Relaxed structures: ZrGe2 on AlGaAs2(001)

The contact is strained to fit the semiconductor's face, in one or more orientations, and the learned potential PET-MAD chose the terminations. DFT then relaxed each cell, with the semiconductor's middle held.

A periodic cell with two interfaces (Al16As38Ga16Ge30Zr20), relaxed in r2SCAN:
120
Lattice="8.0294 0 0 0 8.0294 0 -2.4109 -3.2394 38.2539" pbc="T T T"
As 2.007 0 0
As 6.022 0 0
As 2.007 4.015 0
As 6.022 4.015 0
Al 2.007 2.007 1.411
Al 6.022 2.007 1.411
Al 2.007 6.022 1.411
Al 6.022 6.022 1.411
As 0 2.007 2.822
As 4.015 2.007 2.822
As 0 6.022 2.822
As 4.015 6.022 2.822
Ga 0 0 4.245
Ga 4.015 0 4.245
Ga 0 4.015 4.245
Ga 4.015 4.015 4.245
As 2.007 4.01 5.613
As 2.007 -0.005 5.696
As 6.022 -0.003 5.672
As 6.022 4.011 5.698
Al 6.131 1.986 7.12
Al 2.098 2.06 7.066
Al 1.918 5.958 7.065
Al 5.913 6.035 7.118
As 4.107 1.815 8.496
As 0.141 2.204 8.527
As 3.876 5.806 8.523
As -0.092 6.199 8.494
Ga 3.309 -0.185 9.807
Ga 0.712 0.163 9.807
Ga 4.05 3.738 9.981
Ga -0.037 4.273 9.977
As 6.024 3.992 11.607
As 4.423 -0.775 11.909
As -0.404 0.728 11.912
As 2.826 2.476 11.9
As 1.192 5.504 11.897
Zr 2.01 -0.024 12.865
Zr 5.238 1.597 12.909
Zr 0.419 3.162 12.949
Zr 3.601 4.817 12.945
Zr 6.811 6.385 12.909
Ge 0.4 -0.833 15.132
Ge 6.024 -0.025 15.141
Ge 3.619 0.783 15.133
Ge 1.212 1.573 15.139
Ge 6.828 2.38 15.147
Ge 4.428 3.196 15.14
Ge -0.408 4.784 15.141
Ge 5.221 5.6 15.146
Ge 2.806 6.408 15.136
Ge 2.01 3.99 15.151
Zr 4.418 -0.823 17.372
Zr -0.398 0.774 17.375
Zr 2.814 2.381 17.37
Zr 6.025 3.991 17.38
Zr 1.204 5.599 17.37
Ge 2.009 -0.025 18.271
Ge 5.225 1.581 18.267
Ge 0.404 3.186 18.268
Ge 3.615 4.794 18.263
Ge 6.824 6.4 18.271
Ge 0.404 -0.827 19.98
Ge 3.617 0.779 19.973
Ge -1.203 2.382 19.978
Ge 2.011 3.993 19.972
Ge 5.221 5.593 19.976
Zr 2.817 -1.631 20.869
Zr 6.02 -0.027 20.873
Zr 1.212 1.583 20.872
Zr 4.415 3.187 20.869
Zr -0.4 4.791 20.859
Ge -1.193 -1.639 23.104
Ge 4.423 -0.829 23.109
Ge 2.021 -0.017 23.108
Ge -0.399 0.778 23.083
Ge 5.21 1.573 23.109
Ge 2.808 2.385 23.107
Ge 0.395 3.195 23.104
Ge 6.022 3.99 23.091
Ge 3.616 4.793 23.101
Ge 1.21 5.595 23.089
Zr 0.434 -0.808 25.282
Zr -1.23 2.365 25.283
Zr 1.998 3.999 25.324
Zr 5.233 5.586 25.324
Zr 3.615 0.779 25.387
As 2.859 -1.653 26.319
As 4.372 3.209 26.321
As 6.125 -0.03 26.393
As 1.107 1.586 26.392
As -0.4 4.791 26.664
Al -0.683 -1.291 28.264
Al -0.125 2.843 28.265
Al 3.455 -0.582 28.41
Al 3.767 2.134 28.409
As 1.403 -1.102 29.691
As 5.818 2.655 29.691
As 5.439 -1.324 29.754
As 1.783 2.875 29.755
Ga 5.603 4.682 31.134
Ga 1.619 4.899 31.134
Ga 5.677 0.703 31.173
Ga 1.546 0.848 31.174
As -0.404 0.776 32.631
As 3.611 0.776 32.551
As -0.404 4.79 32.554
As 3.611 4.79 32.579
Al -0.404 -1.232 33.998
Al 3.611 -1.232 33.998
Al -0.404 2.783 33.998
Al 3.611 2.783 33.998
As 1.604 -1.232 35.41
As 5.618 -1.232 35.41
As 1.604 2.783 35.41
As 5.618 2.783 35.41
Ga 1.604 0.775 36.832
Ga 5.618 0.775 36.832
Ga 1.604 4.79 36.832
Ga 5.618 4.79 36.832

A periodic cell with two interfaces (Al16As36Ga16Ge40Zr24), relaxed in r2SCAN:
132
Lattice="8.0294 0 0 0 8.0294 0 0.0056 2.0014 44.0785" pbc="T T T"
As 2.007 0 0
As 6.022 0 0
As 2.007 4.015 0
As 6.022 4.015 0
Al 2.007 2.007 1.411
Al 6.022 2.007 1.411
Al 2.007 6.022 1.411
Al 6.022 6.022 1.411
As 0 2.007 2.822
As 4.015 2.007 2.822
As 0 6.022 2.822
As 4.015 6.022 2.822
Ga 0 4.015 4.245
Ga 4.015 4.015 4.245
Ga 0 8.029 4.245
Ga 4.015 8.029 4.245
As 2.007 4.012 5.664
As 6.022 4.012 5.664
As 2.007 8.027 5.664
As 6.022 8.027 5.664
Al 2.007 2.005 7.081
Al 6.022 2.005 7.081
Al 2.007 6.019 7.081
Al 6.022 6.019 7.081
As 4.014 2.003 8.493
As 8.029 2.003 8.493
As 4.014 6.018 8.493
As 8.029 6.018 8.493
Ga 4.015 4.01 9.916
Ga 8.029 4.01 9.916
Ga 4.015 8.025 9.916
Ga 8.029 8.025 9.916
As 2.007 4.009 11.342
As 6.022 4.009 11.342
As 2.007 8.024 11.342
As 6.022 8.024 11.342
Zr 2.008 2.001 13.284
Zr 6.022 2.001 13.284
Zr 2.008 6.016 13.284
Zr 6.022 6.016 13.284
Ge 4.015 4.009 13.826
Ge 8.029 4.009 13.825
Ge 4.015 8.023 13.825
Ge 8.029 8.023 13.826
Ge 2.006 4.009 15.625
Ge 6.021 4.009 15.625
Ge 2.007 8.024 15.625
Ge 6.021 8.024 15.625
Zr 4.013 2.002 16.31
Zr 8.028 2.002 16.31
Zr 4.013 6.017 16.31
Zr 8.028 6.017 16.31
Ge 2.007 2.002 18.434
Ge 6.022 2.002 18.434
Ge 4.014 4.01 18.438
Ge 8.029 4.01 18.438
Ge 2.007 6.017 18.434
Ge 6.022 6.017 18.434
Ge 4.014 8.024 18.438
Ge 8.029 8.024 18.438
Zr 2.006 4.01 20.591
Zr 6.021 4.01 20.591
Zr 2.006 8.025 20.591
Zr 6.021 8.025 20.591
Ge 4.014 2.003 21.171
Ge 8.029 2.003 21.171
Ge 4.014 6.018 21.171
Ge 8.029 6.018 21.171
Ge 2.007 2.003 22.969
Ge 6.022 2.003 22.969
Ge 2.007 6.018 22.969
Ge 6.022 6.018 22.969
Zr 4.016 4.01 23.572
Zr 8.03 4.01 23.572
Zr 4.016 8.025 23.572
Zr 8.03 8.025 23.572
Ge 4.015 2.003 25.703
Ge 8.03 2.003 25.703
Ge 2.01 4.011 25.706
Ge 6.024 4.011 25.705
Ge 4.015 6.018 25.703
Ge 8.03 6.018 25.703
Ge 2.01 8.026 25.706
Ge 6.024 8.026 25.705
Zr 2.007 2.005 27.886
Zr 6.022 2.005 27.886
Zr 2.007 6.019 27.886
Zr 6.022 6.019 27.886
Ge 4.015 4.012 28.409
Ge 8.03 4.012 28.409
Ge 4.015 8.027 28.409
Ge 8.03 8.027 28.409
Ge 2.013 4.01 30.237
Ge 6.027 4.01 30.236
Ge 2.013 8.025 30.237
Ge 6.027 8.025 30.236
Zr 0.007 2.003 30.788
Zr 4.022 2.003 30.788
Zr 0.007 6.017 30.788
Zr 4.022 6.017 30.788
As 2.014 2.003 32.713
As 6.028 2.003 32.714
As 2.014 6.018 32.713
As 6.028 6.018 32.714
Al 2.014 4.01 34.132
Al 6.029 4.01 34.133
Al 2.014 8.025 34.132
Al 6.029 8.025 34.134
As 0.008 4.01 35.554
As 4.02 4.01 35.554
As 0.008 8.024 35.555
As 4.02 8.024 35.555
Ga 0.005 2.002 36.982
Ga 4.021 2.002 36.982
Ga 0.005 6.017 36.982
Ga 4.021 6.017 36.982
As 2.013 2.001 38.402
As 6.028 2.001 38.404
As 2.013 6.016 38.402
As 6.028 6.016 38.404
Al 2.013 4.009 39.823
Al 6.028 4.009 39.823
Al 2.013 8.023 39.823
Al 6.028 8.023 39.823
As 0.006 4.009 41.234
As 4.02 4.009 41.234
As 0.006 8.023 41.234
As 4.02 8.023 41.234
Ga 0.006 2.001 42.656
Ga 4.02 2.001 42.656
Ga 0.006 6.016 42.656
Ga 4.02 6.016 42.656

A periodic cell with two interfaces (Al16As36Ga16Ge24Zr16), relaxed in r2SCAN:
108
Lattice="8.0294 0 0 0 8.0294 0 -2.0064 3.0949 36.5802" pbc="T T T"
As 2.007 0 0
As 6.022 0 0
As 2.007 4.015 0
As 6.022 4.015 0
Al 2.007 2.007 1.411
Al 6.022 2.007 1.411
Al 2.007 6.022 1.411
Al 6.022 6.022 1.411
As 0 2.007 2.822
As 4.015 2.007 2.822
As 0 6.022 2.822
As 4.015 6.022 2.822
Ga 0 4.015 4.245
Ga 4.015 4.015 4.245
Ga 0 8.029 4.245
Ga 4.015 8.029 4.245
As 2.007 8.045 5.646
As 6.022 8.045 5.646
As 2.007 3.985 5.689
As 6.022 3.985 5.689
Al 2.007 6.039 7.033
Al 6.022 6.039 7.033
Al 2.007 1.969 7.136
Al 6.021 1.969 7.136
As 0 6.088 8.428
As 4.014 6.088 8.428
As -0.001 1.915 8.581
As 4.014 1.915 8.581
Ga -0.001 4.057 9.768
Ga 4.014 4.057 9.768
Ga 0 7.943 10.094
Ga 4.014 7.943 10.094
As 2.007 4.09 11.237
As 6.021 4.09 11.237
As 2.007 7.94 11.709
As 6.022 7.94 11.709
Zr 0 5.804 12.559
Zr 4.014 5.804 12.559
Zr 2.007 2.388 13.35
Zr 6.021 2.388 13.35
Ge 0 8.384 13.811
Ge 4.014 8.384 13.811
Ge 2.007 5.502 14.5
Ge 6.022 5.502 14.5
Ge 0 3.707 14.776
Ge 4.014 3.707 14.776
Ge 2.007 8.721 15.557
Ge 6.022 8.721 15.557
Zr 0 6.573 16.116
Zr 4.014 6.573 16.116
Zr 2.007 3.346 16.813
Zr 6.021 3.346 16.813
Ge 0 9.232 17.388
Ge 4.014 9.232 17.388
Ge 2.007 6.252 18.075
Ge 6.022 6.252 18.075
Ge 0 4.527 18.446
Ge 4.014 4.527 18.445
Ge 2.007 9.639 19.146
Ge 6.022 9.639 19.146
Zr 0 7.48 19.647
Zr 4.014 7.48 19.647
Zr 2.007 4.226 20.434
Zr 6.022 4.226 20.434
Ge 0 2.141 21.017
Ge 4.015 2.141 21.016
Ge 2.007 7.135 21.643
Ge 6.022 7.135 21.643
Ge 0 5.428 22.019
Ge 4.015 5.428 22.019
Ge 2.007 2.468 22.794
Ge 6.022 2.468 22.794
Zr 0 8.333 23.054
Zr 4.014 8.333 23.054
Zr 2.007 5.213 23.984
Zr 6.022 5.213 23.984
As 0 3.378 25.026
As 4.014 3.378 25.026
As 0 6.96 25.306
As 4.015 6.96 25.306
Al 0.001 9.247 26.471
Al 4.016 9.247 26.471
Al 0.001 5.058 26.803
Al 4.016 5.058 26.803
As 2.008 9.189 27.942
As 6.023 9.189 27.942
As 2.008 5.116 28.189
As 6.023 5.116 28.189
Ga 2.008 3.075 29.511
Ga 6.023 3.075 29.511
Ga 2.008 7.198 29.463
Ga 6.023 7.198 29.463
As 0.001 3.078 30.923
As 4.016 3.078 30.923
As 0.001 7.142 30.895
As 4.016 7.142 30.895
Al 0.001 5.102 32.325
Al 4.016 5.102 32.325
Al 0.001 9.117 32.325
Al 4.016 9.117 32.325
As 2.008 5.102 33.736
As 6.023 5.102 33.736
As 2.008 9.117 33.736
As 6.023 9.117 33.736
Ga 2.008 3.095 35.158
Ga 6.023 3.095 35.158
Ga 2.008 7.11 35.158
Ga 6.023 7.11 35.158
